Relaxed structures: R-3m BaTiF6(11-20) on P63/mmc SrIn2P2(0001)

3 cells of BaTiF6(11-20) on 6 of SrIn2P2(0001), with [0001] along [1-100]; the film is strained by −0.9% and −3.1% in the plane and +1.7% along its normal. The learned potential PET-MAD placed the film on the substrate, for up to three pairs of terminations. DFT then relaxed up to 6 Å on each side of the interface, with the rest of the substrate held and the rest of the film rigid, and the same atoms of each slab alone.

The interface (15 Ba, 90 F, 36 In, 36 P, 18 Sr and 15 Ti atoms), relaxed in r2SCAN+rVV10:
210
Lattice="0 7.1145 0 -12.3227 0 0 0 0 57.6" pbc="T T F"
In -10.269 1.188 6.794
In -6.162 1.188 6.794
In -2.054 1.188 6.794
In -8.216 4.745 6.794
In -4.108 4.745 6.794
In 0 4.745 6.794
P -8.215 2.374 8.006
P -4.108 2.374 8.006
P 0 2.374 8.006
P -10.269 5.932 8.006
P -6.161 5.932 8.006
P -2.054 5.932 8.006
Sr -8.215 0.002 9.933
Sr -4.107 0.002 9.933
Sr 0 0.002 9.933
Sr -10.269 3.559 9.933
Sr -6.161 3.559 9.933
Sr -2.054 3.559 9.933
P -10.269 1.186 11.916
P -6.161 1.186 11.916
P -2.054 1.186 11.916
P -8.215 4.743 11.916
P -4.108 4.743 11.916
P 0 4.743 11.916
In -8.215 2.372 13.051
In -4.108 2.372 13.051
In 0 2.372 13.051
In -10.269 5.929 13.051
In -6.161 5.929 13.051
In -2.054 5.929 13.051
In -8.215 2.372 15.83
In -4.108 2.372 15.83
In 0 2.372 15.83
In -10.269 5.929 15.83
In -6.161 5.929 15.83
In -2.054 5.929 15.83
P -10.269 1.186 16.964
P -6.161 1.186 16.964
P -2.054 1.186 16.964
P -8.215 4.743 16.964
P -4.108 4.743 16.964
P 0 4.743 16.964
Sr -8.215 0 18.91
Sr -4.108 0 18.91
Sr 0 0 18.91
Sr -10.269 3.557 18.91
Sr -6.161 3.557 18.91
Sr -2.054 3.557 18.91
P -8.215 2.372 20.856
P -4.108 2.372 20.856
P 0 2.372 20.856
P -10.269 5.929 20.856
P -6.161 5.929 20.856
P -2.054 5.929 20.856
In -10.269 1.186 21.991
In -6.161 1.186 21.991
In -2.054 1.186 21.991
In -8.215 4.743 21.991
In -4.108 4.743 21.991
In 0 4.743 21.991
In -10.269 1.186 24.77
In -6.161 1.186 24.77
In -2.054 1.186 24.77
In -8.215 4.743 24.77
In -4.108 4.743 24.77
In 0 4.743 24.77
P -8.215 2.372 25.904
P -4.108 2.372 25.904
P 0 2.372 25.904
P -10.269 5.929 25.904
P -6.161 5.929 25.904
P -2.054 5.929 25.904
Sr -12.321 0.039 27.84
Sr -10.295 3.515 27.839
Sr -6.152 3.592 27.836
Sr -2.051 3.553 27.818
Sr -8.19 7.082 27.826
Sr -4.106 7.071 27.839
P -6.129 1.14 29.724
P -0.055 4.736 29.695
P -2.025 1.197 29.808
P -8.188 4.721 29.853
P -10.261 1.147 30.004
P -4.119 4.768 29.973
In -8.127 2.338 30.701
In -4.111 2.333 30.671
In -10.319 5.805 30.689
In -2.006 5.989 30.881
In -0.071 2.469 31.34
In -6.181 5.986 31.424
F -10.959 5.05 32.655
F -7.393 2.224 32.788
F -4.281 2.092 32.868
F -3.096 6.721 32.934
F -0.366 6.964 33.128
F -8.479 4.633 33.29
F -2.08 2.079 34.151
F -6.091 4.254 34.183
F -0.868 4.554 34.16
Ti -11.761 5.792 34.247
F -10.3 7.006 34.195
Ti -3.547 0.907 34.295
Ti -7.721 3.353 34.396
F -9.237 2.264 34.492
F -5.083 6.942 34.493
Ba -3.537 4.494 34.663
Ba -7.709 6.866 34.694
Ba -11.834 2.127 34.769
F -10.864 4.569 35.359
F -6.871 2.107 35.524
F -4.217 2.081 35.604
F -2.704 6.941 35.557
F -0.058 6.721 35.742
F -8.177 4.42 35.851
F -0.901 2.092 36.935
F -4.962 4.533 36.899
F -2.226 4.46 36.922
F -9.122 6.891 36.903
F -10.492 2.14 37.007
F -6.413 6.827 36.984
F -8.216 2.034 38.116
F -12.311 4.389 38.089
F -4.116 6.797 38.107
Ba -5.617 2.124 38.219
F -3.027 2.214 38.248
Ti -9.732 0.944 38.267
Ti -1.514 3.309 38.267
Ba -9.703 4.506 38.262
F -7.095 4.539 38.292
Ti -5.619 5.682 38.264
F -11.229 6.94 38.273
Ba -1.505 6.86 38.253
F -10.394 2.092 39.557
F -0.768 2.21 39.554
F -2.179 4.464 39.557
F -4.875 4.581 39.554
F -6.287 6.835 39.557
F -8.983 6.953 39.554
F -4.239 2.089 40.67
F -6.938 2.207 40.668
F -8.347 4.461 40.67
F -11.045 4.578 40.668
F -0.132 6.832 40.67
F -2.83 6.949 40.668
Ti -3.531 0.964 41.98
Ba -11.744 2.149 41.98
F -2.065 2.114 41.976
F -9.103 2.182 41.987
Ti -7.638 3.336 41.98
F -6.172 4.486 41.976
Ba -3.529 4.52 41.98
F -0.888 4.554 41.987
Ti -11.746 5.707 41.98
F -10.28 6.857 41.976
Ba -7.636 6.892 41.98
F -4.995 6.925 41.987
F -4.233 2.092 43.292
F -6.929 2.21 43.289
F -8.34 4.464 43.292
F -11.037 4.581 43.289
F -0.125 6.835 43.292
F -2.821 6.953 43.289
F -10.401 2.089 44.406
F -0.776 2.207 44.403
F -2.186 4.461 44.406
F -4.884 4.578 44.403
F -6.293 6.832 44.406
F -8.992 6.949 44.403
Ti -9.692 0.964 45.716
F -8.226 2.114 45.712
Ba -5.583 2.149 45.715
F -2.942 2.182 45.722
Ti -1.477 3.336 45.716
Ba -9.69 4.52 45.715
F -0.011 4.486 45.712
F -7.049 4.554 45.722
Ti -5.585 5.707 45.716
F -11.157 6.925 45.722
F -4.119 6.857 45.712
Ba -1.475 6.892 45.715
F -10.42 2.087 47.007
F -0.74 2.215 47.004
F -2.205 4.458 47.007
F -4.848 4.587 47.004
F -6.312 6.83 47.007
F -8.955 6.958 47.004
F -4.216 2.069 48.193
F -6.962 2.226 48.189
F -8.323 4.44 48.193
F -11.069 4.598 48.189
F -0.108 6.812 48.193
F -2.854 6.97 48.189
Ba -11.745 2.147 49.35
Ba -3.53 4.518 49.35
Ba -7.637 6.89 49.35
Ti -3.53 0.963 49.577
F -1.985 2.038 49.561
F -9.182 2.257 49.574
Ti -7.638 3.334 49.577
F -6.093 4.41 49.561
F -0.967 4.629 49.574
Ti -11.746 5.706 49.577
F -10.201 6.781 49.561
F -5.074 7.001 49.574
F -6.993 2.103 50.767
F -4.169 2.194 50.772
F -11.1 4.475 50.767
F -8.276 4.565 50.772
F -2.885 6.846 50.767
F -0.061 6.937 50.772

The strained slab of R-3m BaTiF6(11-20) alone (15 Ba, 90 F and 15 Ti atoms), relaxed in r2SCAN+rVV10:
120
Lattice="0 7.1145 0 -12.3227 0 0 0 0 30.72" pbc="T T F"
F -7.119 2.043 6.552
F -11.22 4.417 6.554
F -3.008 6.785 6.554
F -4.3 2.15 6.654
F -8.404 4.526 6.655
F -0.194 6.893 6.656
F -2.009 2.006 7.668
F -6.114 4.376 7.666
F -10.225 6.754 7.669
Ti -3.545 0.921 7.775
Ti -7.651 3.294 7.775
Ti -11.758 5.666 7.776
F -9.193 2.225 7.945
F -0.974 4.589 7.945
F -5.085 6.963 7.943
Ba -11.774 2.108 8.058
Ba -3.557 4.478 8.058
Ba -7.667 6.851 8.058
F -6.863 2.191 9.113
F -10.966 4.566 9.114
F -2.756 6.934 9.114
F -4.117 2.032 9.216
F -8.22 4.406 9.218
F -0.01 6.776 9.218
F -0.86 2.172 10.341
F -4.967 4.544 10.341
F -9.074 6.915 10.341
F -10.51 2.065 10.416
F -2.294 4.437 10.415
F -6.402 6.808 10.416
F -8.235 2.035 11.585
Ba -5.606 2.117 11.584
F -0.02 4.406 11.585
Ba -9.713 4.488 11.585
F -4.128 6.778 11.586
Ba -1.498 6.86 11.585
Ti -9.731 0.931 11.691
F -2.99 2.176 11.72
Ti -1.515 3.303 11.691
F -7.097 4.547 11.721
Ti -5.623 5.675 11.691
F -11.205 6.918 11.721
F -10.399 2.08 12.977
F -0.773 2.197 12.975
F -2.184 4.451 12.977
F -4.88 4.569 12.975
F -6.292 6.823 12.977
F -8.988 6.94 12.975
F -4.245 2.077 14.091
F -6.943 2.194 14.089
F -8.352 4.448 14.091
F -11.05 4.566 14.089
F -0.137 6.82 14.091
F -2.835 6.937 14.089
Ti -3.536 0.952 15.401
Ba -11.749 2.136 15.4
F -2.07 2.102 15.397
F -9.108 2.17 15.407
Ti -7.643 3.323 15.401
F -6.178 4.473 15.397
Ba -3.534 4.508 15.4
F -0.893 4.541 15.407
Ti -11.751 5.694 15.401
F -10.285 6.845 15.397
Ba -7.641 6.879 15.4
F -5.001 6.913 15.407
F -4.238 2.08 16.713
F -6.934 2.197 16.71
F -8.345 4.451 16.713
F -11.042 4.569 16.71
F -0.13 6.823 16.713
F -2.827 6.94 16.71
F -10.406 2.077 17.826
F -0.781 2.194 17.824
F -2.191 4.448 17.826
F -4.889 4.566 17.824
F -6.298 6.82 17.826
F -8.997 6.937 17.824
Ti -9.697 0.952 19.136
F -8.231 2.102 19.132
Ba -5.588 2.136 19.135
F -2.947 2.17 19.142
Ti -1.482 3.323 19.136
Ba -9.695 4.508 19.135
F -7.054 4.541 19.142
F -0.016 4.473 19.132
Ti -5.59 5.694 19.136
F -4.124 6.845 19.132
F -11.162 6.913 19.142
Ba -1.48 6.879 19.135
F -10.425 2.075 20.428
F -0.745 2.203 20.424
F -2.21 4.446 20.428
F -4.853 4.574 20.424
F -6.317 6.817 20.428
F -8.96 6.946 20.424
F -4.221 2.056 21.614
F -6.967 2.214 21.609
F -8.328 4.428 21.614
F -11.074 4.585 21.609
F -0.113 6.799 21.614
F -2.859 6.957 21.609
Ba -11.75 2.134 22.77
Ba -3.535 4.506 22.77
Ba -7.643 6.877 22.77
Ti -3.536 0.95 22.998
F -1.99 2.026 22.982
F -9.187 2.245 22.995
Ti -7.643 3.322 22.998
F -6.098 4.397 22.982
F -0.972 4.617 22.995
Ti -11.751 5.693 22.998
F -10.206 6.769 22.982
F -5.08 6.988 22.995
F -6.998 2.091 24.187
F -4.174 2.181 24.193
F -11.106 4.462 24.187
F -8.281 4.553 24.193
F -2.89 6.834 24.187
F -0.066 6.924 24.193
